Relaxed structures from a DFT study of an O vacancy near the interface of nitrided SiO2 on the polar faces of 4H-SiC

They can include metastable forms and reference structures, such as a clean host or a free molecule. Learned potentials proposed many of the starting structures, and made any amorphous part.

A periodic cell (C166H6N26O123Si244, charge +1, net moment 1 μB), relaxed in HSE06:
565
Lattice="10.6704 11.089 0 -11.524 11.089 0 -0.4669 -0.38 26.8402" pbc="T T T"
C -3.54 11.791 0.571
C 7.569 11.789 0.561
C 3.292 7.296 0.707
C 0.206 7.946 0.693
C -9.487 13.153 0.732
C 1.601 13.154 0.734
C 2.86 18.382 0.705
C -0.224 19.035 0.698
C -0.962 2.939 0.824
C -4.76 6.519 0.764
C -1.398 14.032 0.819
C -5.187 17.609 0.771
C 1.218 5.061 0.888
N -2.724 8.789 0.912
N 8.376 8.787 0.916
N -5.692 9.568 0.896
N 5.408 9.568 0.896
N -0.554 10.973 0.92
N 10.548 10.971 0.925
N 4.581 12.467 0.949
C 0.785 16.151 0.883
N -1.848 5.825 1.031
N -8.645 10.25 0.967
N 2.452 10.251 0.963
N -6.516 12.468 0.956
N -4.429 14.698 1
N 6.671 14.698 0.993
N -7.328 15.374 1.002
N 3.767 15.375 0.996
N -2.278 16.915 1.036
Si -6.072 7.855 1.304
Si 5.029 7.857 1.309
Si 1.993 8.552 1.347
Si -1.051 9.289 1.312
Si -3.996 10.008 1.279
Si 7.106 10.008 1.278
Si -1.796 12.226 1.328
Si 9.307 12.223 1.331
Si 1.564 19.64 1.35
Si -1.477 20.378 1.32
Si 0.77 3.333 1.447
Si 2.949 5.52 1.446
Si -3.051 7.078 1.42
Si -6.958 10.759 1.389
Si 4.141 10.76 1.385
Si -9.943 11.415 1.38
Si 1.15 11.415 1.377
Si -4.844 12.994 1.379
Si 6.258 12.992 1.367
Si -7.761 13.68 1.391
Si 3.334 13.68 1.383
Si 0.336 14.425 1.443
Si 2.518 16.608 1.442
Si -3.478 18.168 1.427
Si -2.319 4.137 1.451
Si -0.16 6.251 1.484
Si -2.75 15.228 1.457
Si -5.681 15.869 1.461
Si 5.416 15.868 1.452
Si -0.589 17.341 1.487
C -6.106 7.775 3.216
C 4.994 7.775 3.22
C 1.993 8.498 3.243
C -0.971 9.239 3.222
C -3.97 10.031 3.204
C 7.13 10.031 3.205
C -1.842 12.225 3.229
C 9.259 12.223 3.233
C 1.564 19.587 3.246
C -1.398 20.329 3.23
C 0.749 3.334 3.312
C -2.265 4.088 3.316
C 2.884 5.566 3.313
C -0.119 6.288 3.333
C -3.12 7.058 3.293
C -6.956 10.735 3.273
C 4.143 10.734 3.268
C -9.944 11.47 3.269
C 1.151 11.47 3.264
C -4.814 12.948 3.266
C 6.286 12.945 3.257
C -7.81 13.682 3.283
C 3.286 13.682 3.275
C 0.318 14.425 3.308
C -2.694 15.179 3.321
C -5.668 15.92 3.325
C 5.429 15.919 3.316
C 2.454 16.656 3.309
C -0.548 17.379 3.337
C -3.547 18.148 3.3
Si 0.301 1.606 3.9
Si 2.455 3.832 3.929
Si -0.549 4.561 3.933
Si -3.541 5.329 3.93
Si 4.584 6.066 3.923
Si 1.591 6.788 3.919
Si -1.409 7.539 3.912
Si -4.401 8.299 3.871
Si 6.698 8.301 3.878
Si -7.39 9.007 3.878
Si 3.71 9.007 3.876
Si 0.722 9.74 3.88
Si -2.26 10.488 3.854
Si 8.838 10.488 3.862
Si -5.249 11.232 3.894
Si 5.851 11.231 3.891
Si -8.237 11.961 3.91
Si 2.861 11.96 3.901
Si -0.128 12.696 3.893
Si -3.118 13.444 3.904
Si 7.981 13.442 3.902
Si -6.097 14.182 3.918
Si 5.001 14.179 3.907
Si 2.027 14.92 3.922
Si -0.978 15.653 3.936
Si -3.968 16.421 3.94
Si 4.156 17.154 3.915
Si 1.163 17.878 3.921
Si -1.836 18.63 3.922
Si 0.295 20.83 3.888
C 0.3 1.607 5.791
C 2.448 3.836 5.812
C -0.548 4.567 5.811
C -3.54 5.324 5.809
C 4.58 6.065 5.809
C 1.588 6.791 5.807
C -1.41 7.536 5.796
C -4.404 8.284 5.777
C 6.694 8.284 5.785
C -7.388 9.006 5.785
C 3.712 9.004 5.782
C 0.727 9.736 5.776
C -2.262 10.481 5.758
C 8.835 10.48 5.767
C -5.25 11.23 5.794
C 5.85 11.227 5.791
C -8.234 11.965 5.804
C 2.865 11.964 5.793
C -0.128 12.698 5.783
C -3.114 13.443 5.795
C 7.985 13.439 5.793
C -6.092 14.186 5.806
C 5.007 14.183 5.794
C 2.02 14.925 5.804
C -0.978 15.661 5.814
C -3.969 16.416 5.82
C 4.153 17.154 5.801
C 1.159 17.882 5.81
C -1.839 18.628 5.808
C 0.299 20.827 5.786
Si 0.736 3.334 6.415
Si -2.264 4.082 6.407
Si 2.876 5.565 6.423
Si -0.128 6.302 6.407
Si -3.12 7.049 6.413
Si -6.104 7.786 6.42
Si 4.994 7.786 6.426
Si 2.009 8.513 6.42
Si -0.98 9.258 6.403
Si -3.97 10.001 6.404
Si 7.128 9.999 6.414
Si -6.957 10.73 6.421
Si 4.143 10.73 6.413
Si -9.943 11.46 6.407
Si 1.156 11.46 6.391
Si -1.836 12.201 6.391
Si 9.263 12.198 6.4
Si 6.28 12.949 6.419
Si -4.818 12.951 6.424
Si -7.796 13.691 6.423
Si 3.303 13.691 6.409
Si 0.308 14.427 6.408
Si -2.693 15.176 6.414
Si -5.673 15.916 6.435
Si 5.425 15.913 6.42
Si 2.449 16.654 6.417
Si -0.557 17.396 6.417
Si -3.547 18.141 6.431
Si 1.58 19.604 6.429
Si -1.408 20.348 6.42
C -1.407 1.103 8.28
C 0.737 3.336 8.299
C -2.271 4.087 8.28
C -5.249 4.821 8.309
C 2.879 5.564 8.304
C -0.133 6.305 8.283
C -3.118 7.043 8.305
C -6.105 7.78 8.313
C 4.992 7.779 8.32
C -9.092 8.513 8.329
C 2.009 8.511 8.318
C -0.979 9.259 8.296
C -3.972 9.997 8.298
C 7.126 9.994 8.31
C -6.957 10.729 8.321
C 4.142 10.727 8.31
C -9.939 11.454 8.289
C 1.16 11.457 8.27
C -1.836 12.196 8.27
C -4.819 12.954 8.316
C 6.279 12.951 8.309
C -7.79 13.695 8.304
C 3.31 13.695 8.287
C 0.308 14.43 8.289
C -2.699 15.18 8.288
C -5.678 15.914 8.328
C 2.452 16.654 8.296
C -0.563 17.401 8.294
C -3.546 18.135 8.327
C -1.406 20.351 8.315
Si -1.004 2.837 8.866
Si -3.967 3.592 8.932
Si 1.165 5.095 8.889
Si -1.831 5.803 8.92
Si -4.827 6.545 8.936
Si 0.295 8.018 8.929
Si -2.69 8.77 8.916
Si -5.675 9.496 8.945
Si 2.433 10.237 8.94
Si -11.639 10.984 8.94
Si -0.541 10.986 8.908
Si -3.538 11.719 8.926
Si 7.559 11.717 8.935
Si -6.527 12.458 8.947
Si 4.571 12.454 8.935
Si -9.487 13.167 8.894
Si 1.61 13.174 8.87
Si -1.432 13.929 8.859
Si -4.394 14.684 8.944
Si 3.719 15.418 8.943
Si 0.737 16.19 8.885
Si -2.258 16.895 8.94
Si -3.112 19.863 8.948
Si 6.268 6.551 8.96
Si -7.809 7.281 8.955
Si 3.29 7.28 8.96
Si 5.419 9.494 8.952
Si -8.666 10.236 8.959
Si -7.382 15.419 8.96
Si -0.136 19.113 8.956
C -1.012 2.835 10.716
C 1.621 13.168 10.726
C -1.439 13.925 10.711
C 0.74 16.204 10.745
C -3.961 3.596 10.827
C 1.165 5.107 10.752
C -1.829 5.799 10.82
C -4.825 6.543 10.832
C 0.283 8.01 10.833
C -2.69 8.775 10.806
C 2.425 10.233 10.847
C -11.629 10.992 10.847
C -0.532 10.991 10.807
C -3.534 11.722 10.829
C 7.559 11.72 10.832
C -6.529 12.458 10.847
C 4.564 12.453 10.831
C -9.474 13.156 10.757
C -4.387 14.688 10.844
C -2.254 16.888 10.846
C -3.11 19.869 10.843
C -7.816 7.273 10.862
C 3.278 7.272 10.873
C -5.676 9.485 10.853
C 5.41 9.482 10.857
C -8.669 10.229 10.873
C -7.381 15.422 10.876
C 3.723 15.421 10.853
C -5.257 17.64 10.864
C -0.148 19.109 10.866
Si 0.733 3.333 11.143
Si 0.308 14.432 11.126
Si -1.39 1.142 11.432
Si -2.236 4.063 11.427
Si -3.112 7.042 11.411
Si -0.981 9.27 11.398
Si -3.969 9.998 11.437
Si -1.807 12.228 11.402
Si -4.821 12.963 11.444
Si 6.27 12.961 11.435
Si 3.28 13.694 11.447
Si -2.658 15.15 11.443
Si -3.537 18.139 11.447
Si -5.23 4.822 11.478
Si 2.836 5.546 11.505
Si -0.126 6.273 11.466
Si -6.111 7.749 11.488
Si 4.974 7.76 11.523
Si -9.111 8.495 11.488
Si 1.983 8.503 11.463
Si 7.116 9.999 11.459
Si -6.953 10.726 11.464
Si 4.137 10.724 11.46
Si -9.93 11.483 11.509
Si 1.169 11.499 11.454
Si -7.82 13.693 11.475
Si -5.663 15.915 11.493
Si 2.42 16.632 11.483
Si -0.547 17.367 11.49
Si -1.406 20.372 11.482
C 0.737 3.327 12.869
C 0.308 14.431 12.85
C -1.375 1.168 13.328
C -2.199 4.05 13.346
C -3.103 7.057 13.274
C 1.947 8.509 13.348
C -0.984 9.289 13.288
C 7.101 10.008 13.345
C -1.777 12.242 13.315
C -4.828 12.966 13.326
C 6.251 12.973 13.303
C -3.53 18.146 13.312
C -5.184 4.834 13.401
C -0.138 6.249 13.422
C -6.126 7.721 13.412
C -9.126 8.484 13.373
C -3.959 10.007 13.356
C -6.941 10.708 13.357
C 4.126 10.711 13.355
C 1.169 11.532 13.416
C -7.832 13.708 13.393
C 3.262 13.709 13.353
C -2.617 15.12 13.373
C -5.621 15.922 13.411
C 2.399 16.593 13.42
C -0.555 17.341 13.445
C -1.413 20.404 13.394
C 2.803 5.518 13.459
C 4.94 7.735 13.475
C -9.92 11.505 13.505
Si -2.241 10.523 13.829
Si 0.349 1.83 13.881
Si -2.697 2.357 13.91
Si 2.2 3.741 13.9
Si -0.388 4.376 13.877
Si -3.421 5.337 13.93
Si -1.424 7.566 13.903
Si -7.411 8.979 13.93
Si 0.694 9.795 13.94
Si 8.795 10.556 13.947
Si -5.247 11.241 13.939
Si 5.818 11.253 13.943
Si -0.049 12.938 13.859
Si -3.097 13.416 13.915
Si 1.79 14.829 13.866
Si -0.793 15.472 13.894
Si -3.856 16.417 13.932
Si -4.396 8.247 13.957
Si 6.693 8.268 13.989
Si 3.637 9.006 13.983
Si -8.17 11.977 14.014
Si 2.904 11.989 13.976
Si -6.092 14.215 14.002
Si 4.993 14.218 13.987
Si -1.847 18.673 13.961
Si -6.545 5.957 14.055
Si 4.538 5.958 14.083
Si 1.537 6.781 14.07
Si -10.375 9.74 14.074
Si 1.143 17.821 14.082
C 0.701 3.283 15.181
C 0.321 14.374 15.164
H -4.378 8.252 15.438
O -2.725 2.204 15.547
O -3.071 5.511 15.529
H 6.732 8.27 15.469
O -3.542 16.527 15.542
N -1.62 7.854 15.618
O -7.601 8.94 15.553
O 3.282 9.049 15.599
O 8.529 10.754 15.576
O -7.796 12.035 15.629
O 3.18 12.072 15.602
O -3.002 13.113 15.552
O 4.531 5.626 15.718
N 0.527 9.633 15.684
O -2.261 10.546 15.652
N -5.131 11.435 15.698
N 5.849 11.509 15.685
N 4.925 14.191 15.75
O 4.113 16.761 15.693
N -2.009 18.857 15.674
N 1.477 6.968 15.839
N -6.073 14.165 15.766
N 0.323 20.506 15.817
N 1.226 17.88 15.859
Si -3.523 11.742 16.215
Si 7.473 11.863 16.177
H 0.68 3.224 16.267
Si -8.952 8.429 16.291
Si 1.852 8.607 16.255
Si -1.052 9.311 16.288
Si -6.389 12.527 16.301
Si 4.592 12.556 16.282
H 0.311 14.335 16.251
Si -2.492 17.386 16.425
Si -2.115 6.441 16.456
Si -6.472 15.554 16.75
Si 4.571 15.579 16.733
O -1.117 16.512 16.663
Si -1.03 19.853 16.698
O -0.771 5.636 16.854
Si 0.872 5.753 16.984
Si 0.211 17.336 17.175
O -4.968 5.171 17.687
O -2.979 6.926 17.702
O -5.368 16.259 17.711
O -0.387 18.755 17.716
O -8.497 8.408 17.82
O 1.949 8.732 17.827
O -3.483 11.799 17.779
O 7.473 11.999 17.751
O 3.485 15.023 17.847
O -3.217 17.783 17.779
O -1.724 20.784 17.819
O -1.107 9.334 17.899
O -6.551 12.568 17.912
O 4.394 12.591 17.893
O -7.549 14.973 17.852
Si -4.259 6.366 18.505
Si -4.586 17.411 18.53
O 1.143 5.98 18.588
O 0.74 16.733 18.608
O -5.241 7.631 18.735
O 6.087 7.686 18.665
O 0.259 0.686 18.829
O -0.13 11.564 18.767
Si -7.486 13.621 18.756
Si 3.509 13.667 18.751
O -8.978 13.039 18.932
O 1.997 13.111 18.954
Si -1.022 10.285 19.233
O 6.008 10.354 19.245
Si 10.004 10.489 19.206
Si 7.178 11.482 19.239
O -5.089 10.291 19.311
O -9.075 10.405 19.336
Si -3.848 11.327 19.289
Si -8.665 8.846 19.352
Si 2.36 8.955 19.357
O 3.914 8.681 19.601
Si 5.512 8.849 19.63
O 2.167 10.533 19.646
Si -9.814 11.826 19.554
Si 1.241 11.864 19.61
O -2.516 10.545 19.698
O 8.55 10.831 19.74
Si -5.62 8.81 19.773
O -3.638 5.82 19.881
O -7.204 8.797 20.027
O -4.071 16.864 19.952
Si 0.254 17.445 20.027
O -0.975 6.269 20.118
Si 0.655 6.484 20.059
O -3.969 12.689 20.129
O 6.966 12.818 20.113
O -1.377 17.261 20.122
O 0.971 18.918 20.079
O 1.394 7.941 20.181
O -6.88 13.811 20.228
O 4.131 13.826 20.224
O -0.349 9.769 20.627
O -0.821 20.931 20.554
Si -2.3 5.525 20.735
Si -2.698 16.538 20.749
O -2.189 3.895 20.836
O -2.559 14.908 20.799
O 6.007 8.537 21.124
O -4.924 8.451 21.174
O -10.099 11.962 21.154
O 0.783 12.058 21.164
Si -3.207 2.714 21.309
Si -3.543 13.725 21.315
O 1.173 5.708 21.384
O 0.767 16.749 21.4
Si -6.359 13.661 21.747
Si 4.676 13.687 21.737
Si -10.907 10.704 21.823
O -4.923 14.406 21.832
O 6.085 14.483 21.843
Si 0.189 10.704 21.867
O -3.511 10.419 22.147
O 7.589 10.401 22.118
O -2.545 6.116 22.206
O -6.052 12.13 22.185
O 5.019 12.163 22.189
O -2.934 17.081 22.24
O -2.503 1.834 22.474
Si -4.497 9.2 22.522
Si 6.562 9.211 22.465
O -2.825 12.893 22.506
O -0.601 0.089 22.743
O -9.869 9.938 22.803
O 1.322 10.008 22.781
O -1.024 11.041 22.847
O -7.467 14.202 22.769
O 3.55 14.2 22.757
Si 1.304 5.779 22.991
Si -2.57 11.381 23.032
Si 8.506 11.416 22.97
Si 0.863 16.868 23.006
O 7.33 8.096 23.289
O -5.76 9.804 23.315
O 5.358 9.836 23.334
O -3.732 8.155 23.436
O 1.877 4.359 23.465
Si -3.361 6.599 23.491
O 2.339 6.921 23.461
O 1.409 15.458 23.537
Si -3.79 17.651 23.464
O 1.911 18.006 23.458
Si -6.24 11.316 23.572
Si 4.878 11.35 23.583
O -4.697 5.71 23.685
O -5.12 16.759 23.695
O -0.079 6.087 23.756
O -0.519 17.203 23.759
O -7.808 11.301 23.86
O 3.325 11.337 23.934
Si 3.209 3.66 24.023
Si 2.758 14.754 24.04
Si -9.076 10.364 24.157
Si 2.057 10.393 24.178
O 8.159 11.095 24.535
O -2.957 11.073 24.584
O -6.518 7.32 24.687
O 4.59 7.317 24.672
O 4.19 4.69 24.787
Si -5.807 5.87 24.837
Si 5.293 5.864 24.841
O -2.443 6.527 24.796
Si -8.113 7.528 24.797
Si 2.996 7.532 24.795
O -5.408 11.966 24.82
O 5.719 12.004 24.818
O 3.773 15.774 24.774
O -2.884 17.668 24.785
O -8.548 9.058 24.919
O 2.562 9.064 24.916
Si -0.961 6.043 25.111
O -10.008 11.235 25.138
O 1.084 11.241 25.14
O -8.873 13.637 25.057
O 2.216 13.642 25.082
Si -1.412 17.149 25.107
O -0.034 2.177 25.233
O -0.478 13.272 25.233
O -2.795 2.355 25.364
O -3.248 13.436 25.365
O -1.113 4.471 25.5
Si -3.941 11.951 25.542
Si 7.189 11.956 25.524
O -1.582 15.57 25.481
Si 1.44 1.665 25.693
Si 0.998 12.76 25.699
Si -1.346 2.911 25.849
Si -1.797 14.007 25.842
O 2.553 6.73 26.141
O -0.293 7.14 26.14
O 2.113 17.813 26.141
O -0.734 18.23 26.146
O -4.993 5.881 26.224
O -5.422 16.97 26.23
H 0.793 4.684 26.639
H 0.353 15.778 26.634
